Relaxed point defects in MgZn3O4 (Pmn21)

Each is one defect in a periodic cell, named by the atoms that it adds and removes. Nearby atoms may have rearranged, and its site needn't be the most stable one. Unless it was free, the lattice is the bulk crystal's, which may come from another functional.

O in place of one Zn atom (Mg8O33Zn23, charge -4), loosely relaxed in r2SCAN:
64
Lattice="6.4859 5.6161 -5.1867 6.4859 -5.6161 -5.1867 -6.4859 5.6161 -5.1867" pbc="T T T"
O 6.484 4.617 -13.533
Zn 4.815 3.723 -12.933
Zn 8.11 3.715 -12.918
Zn 3.139 6.333 -12.825
O 3.399 0.772 -11.024
O 6.499 1.023 -11.03
O 9.711 1.006 -11.009
O 4.755 3.734 -10.954
O 8.109 3.749 -10.943
O 1.624 9.299 -10.932
O 3.333 6.582 -10.803
Zn 0.175 4.563 -10.396
Mg 2.996 4.596 -10.417
Zn 1.625 7.399 -10.357
Zn 4.806 1.831 -10.328
Zn 8.104 1.858 -10.314
Zn 6.416 4.606 -10.347
Zn -0.017 10.241 -10.343
O 1.578 3.364 -9.973
O 9.901 -0.976 -8.695
O 6.329 -0.974 -8.644
O 3.241 -1.007 -8.378
O 8.103 1.843 -8.357
O 6.526 4.655 -8.382
O 1.608 7.469 -8.357
O 5.018 1.745 -8.335
O -1.686 1.774 -8.338
O 3.36 4.705 -8.324
O -1.657 7.482 -8.326
O -0.135 4.714 -8.243
Zn 8.118 -1.874 -8.138
Zn 1.598 3.607 -8.047
Mg -0.05 0.867 -7.751
Zn 3.35 0.887 -7.76
Zn 4.913 3.648 -7.822
Zn -1.684 3.665 -7.785
Mg -0.035 6.563 -7.794
Zn 3.277 6.563 -7.802
Zn 4.898 -1.896 -7.745
O 1.646 1.688 -7.667
Zn 8.099 3.68 -7.724
Zn -3.317 6.561 -7.718
Mg 6.673 0.679 -7.609
O 8.146 -0.566 -6.773
O 6.308 -4.864 -5.861
O 4.878 3.669 -5.856
O 1.629 3.815 -5.853
O 4.885 -1.886 -5.77
O -0.089 0.832 -5.758
O -1.684 3.69 -5.813
O 3.325 0.823 -5.718
O 6.403 0.956 -5.633
Zn 1.628 1.851 -5.512
Zn -0.045 4.705 -5.408
Mg 3.291 4.709 -5.428
Mg -3.258 4.64 -5.158
Zn 4.931 -3.779 -5.144
Mg 3.269 -0.992 -5.139
Zn -1.567 1.889 -5.099
Zn 4.81 1.883 -5.102
O 1.607 1.851 -3.346
O 3.187 -0.975 -3.198
O -1.554 1.86 -3.136
Mg 0.059 0.915 -2.558

O in place of one Zn atom (Mg8O33Zn23, charge +1, atomic moments summing to 0.9 μB), loosely relaxed in r2SCAN:
64
Lattice="6.4859 5.6161 -5.1867 6.4859 -5.6161 -5.1867 -6.4859 5.6161 -5.1867" pbc="T T T"
O 6.486 4.663 -13.584
Zn 4.84 3.745 -12.984
Zn 8.094 3.719 -12.962
O 6.498 0.928 -11.115
O 1.814 3.636 -11.062
O 3.264 0.907 -10.972
O 9.755 0.985 -10.981
O 4.883 3.757 -11.003
O 8.182 3.764 -10.983
O 3.256 6.551 -10.987
O 1.634 9.373 -10.974
Zn 1.632 1.861 -10.386
Zn 4.883 1.878 -10.419
Zn 8.087 1.886 -10.396
Mg 3.269 4.694 -10.381
Zn 6.51 4.651 -10.379
Zn 1.64 7.49 -10.38
O -0.295 4.501 -10.081
O 9.709 -0.939 -8.455
O -0.18 4.571 -8.536
O 3.261 -0.955 -8.367
O 6.502 -0.907 -8.418
O 1.59 1.824 -8.404
O 4.868 1.858 -8.434
O 8.078 1.858 -8.42
O 3.202 4.691 -8.416
O 6.458 4.679 -8.402
O -1.66 7.488 -8.415
O 1.612 7.465 -8.397
O -1.626 1.812 -8.335
Zn 4.907 -1.875 -8.029
Zn 1.643 3.673 -7.854
Mg -0.039 6.568 -7.902
Zn 8.101 -1.868 -7.772
Mg 0.001 0.891 -7.756
Mg 6.473 0.943 -7.766
Zn 9.675 0.907 -7.779
Zn 3.251 0.952 -7.79
Zn 4.841 3.727 -7.805
Zn 8.047 3.715 -7.762
Zn 3.234 6.563 -7.774
Zn -1.816 3.635 -7.706
O 1.595 3.782 -5.892
O 6.501 -4.703 -5.819
O 0.015 0.923 -5.799
O 3.229 0.963 -5.813
O 6.472 1.16 -5.844
O -1.636 3.745 -5.755
O 4.813 3.802 -5.831
O 5.023 -1.785 -5.351
Zn -1.605 1.837 -5.193
Zn 1.608 1.919 -5.203
Zn 4.836 1.933 -5.208
Zn 6.47 4.637 -5.192
Mg -3.265 4.688 -5.173
Zn 0.006 4.714 -5.226
Mg 3.203 4.711 -5.23
Zn 4.917 -3.87 -5.102
Mg 3.206 -0.836 -5.107
O 3.181 -0.917 -3.163
O -1.605 1.863 -3.176
O 1.584 1.879 -3.234
Mg 0.009 0.915 -2.598
Zn 3.204 0.984 -2.565

Mg in place of one O atom (Mg9O31Zn24, charge -2), relaxed in r2SCAN:
64
Lattice="6.4859 5.6161 -5.1867 6.4859 -5.6161 -5.1867 -6.4859 5.6161 -5.1867" pbc="T T T"
O 6.491 4.758 -13.517
Zn 8.095 3.732 -12.972
Zn 4.891 3.744 -12.922
Zn 3.315 6.607 -12.91
O 9.577 0.848 -11.035
O 6.492 0.9 -10.999
O 8.114 3.75 -10.989
O 4.803 3.729 -10.939
O 1.448 3.807 -10.912
O 3.223 6.486 -10.926
O 1.675 9.454 -10.95
Zn 4.839 1.839 -10.376
Zn 8.054 1.9 -10.376
Zn 1.661 7.576 -10.37
Zn 2.133 1.442 -10.274
Mg 3.142 4.59 -10.307
Zn 6.465 4.58 -10.273
Zn 0.051 10.393 -10.309
Mg 0.156 2.876 -9.651
O -0.094 4.675 -8.564
O -1.47 1.909 -8.504
O -1.562 7.533 -8.49
O 4.874 1.913 -8.388
O 8.175 1.895 -8.399
O 1.551 7.467 -8.4
O 3.295 -0.99 -8.3
O 6.492 -0.888 -8.332
O 9.747 -0.898 -8.312
O 3.112 4.567 -8.334
O 6.492 4.701 -8.287
Zn 3.035 1.082 -8.005
Mg 6.504 1.016 -7.893
Zn 4.827 3.776 -7.75
Zn 8.15 3.773 -7.752
Mg -0.041 6.496 -7.786
Zn 3.151 6.472 -7.837
Zn 4.918 -1.91 -7.729
Zn 8.112 -1.873 -7.713
Zn -1.689 3.796 -7.71
Mg 0.054 0.956 -7.587
Zn 1.606 3.371 -7.552
O -2.869 6.224 -6.12
O 6.483 1.248 -5.964
O 3.261 0.946 -5.911
O -1.596 3.617 -5.752
O 4.875 3.91 -5.762
O 6.515 -4.495 -5.708
O 4.976 -1.917 -5.708
O -0.028 0.84 -5.657
O 1.66 3.78 -5.588
Zn 6.439 -0.511 -5.352
Zn 4.625 -3.869 -5.308
Mg 3.278 -0.931 -5.328
Zn 4.798 2.007 -5.273
Zn 1.614 1.85 -5.197
Zn -1.637 1.777 -5.062
Mg -3.144 4.598 -5.09
Zn -0.017 4.647 -5.143
Mg 3.24 4.696 -5.077
O 3.239 -0.979 -3.372
O 1.621 1.877 -3.188
O -1.627 1.801 -3.076
Zn 3.292 0.922 -2.801
Mg 0.044 0.951 -2.511

Zn in place of one O atom (Mg8O31Zn25, charge -1, atomic moments summing to 0.6 μB), loosely relaxed in r2SCAN:
64
Lattice="6.4859 5.6161 -5.1867 6.4859 -5.6161 -5.1867 -6.4859 5.6161 -5.1867" pbc="T T T"
O 6.445 4.654 -13.551
Zn 8.126 3.772 -12.986
Zn 4.826 3.711 -12.926
Zn 1.511 1.854 -11.215
O 3.273 0.91 -11.096
O 1.663 3.838 -11.142
O 6.463 0.977 -10.966
O 8.145 3.734 -10.999
O 3.242 6.541 -10.995
O 9.747 0.963 -10.941
O 4.812 3.742 -10.949
O 1.643 9.369 -10.936
Zn 8.11 1.87 -10.35
Zn 6.497 4.549 -10.372
Zn 0.014 10.322 -10.357
Zn 4.807 1.866 -10.332
Zn 0.064 4.647 -10.323
Mg 3.22 4.698 -10.341
Zn 1.625 7.484 -10.349
Zn 1.664 1.945 -8.885
O 3.298 -0.95 -8.375
O 6.452 -0.892 -8.4
O 9.787 -0.893 -8.437
O 8.077 1.85 -8.373
O 6.476 4.563 -8.42
O 3.275 4.769 -8.368
O -1.592 7.496 -8.379
O 1.603 7.505 -8.373
O -1.564 1.835 -8.346
O 4.816 1.82 -8.339
O -0.01 4.766 -8.334
Zn 8.122 -1.757 -7.936
Mg 6.468 0.94 -7.759
Zn 9.712 0.964 -7.779
Zn -1.588 3.732 -7.78
Zn 4.828 3.71 -7.753
Zn 4.9 -1.885 -7.719
Zn 8.096 3.709 -7.717
Mg 0.002 6.614 -7.734
Zn 3.245 6.645 -7.728
Mg -0.144 0.776 -7.55
Zn 3.243 0.852 -7.556
Zn 1.64 3.909 -7.63
O 6.508 0.915 -5.806
O 4.871 3.733 -5.782
O -1.657 3.784 -5.806
O 4.907 -1.888 -5.744
O 1.641 3.808 -5.655
O -0.022 0.913 -5.611
O 3.29 0.881 -5.591
Zn 4.948 -3.77 -5.162
Mg 3.27 -1.02 -5.154
Zn -1.7 1.941 -5.184
Zn 1.653 1.893 -5.176
Zn 4.939 1.884 -5.158
Mg -3.256 4.726 -5.154
Zn -0.056 4.716 -5.176
Mg 3.31 4.722 -5.19
O 3.232 -1.025 -3.211
O -1.648 1.916 -3.239
O 1.597 1.853 -3.093
Mg -0.101 0.84 -2.868
Zn 3.322 0.859 -2.725
O -0.157 0.815 -0.913
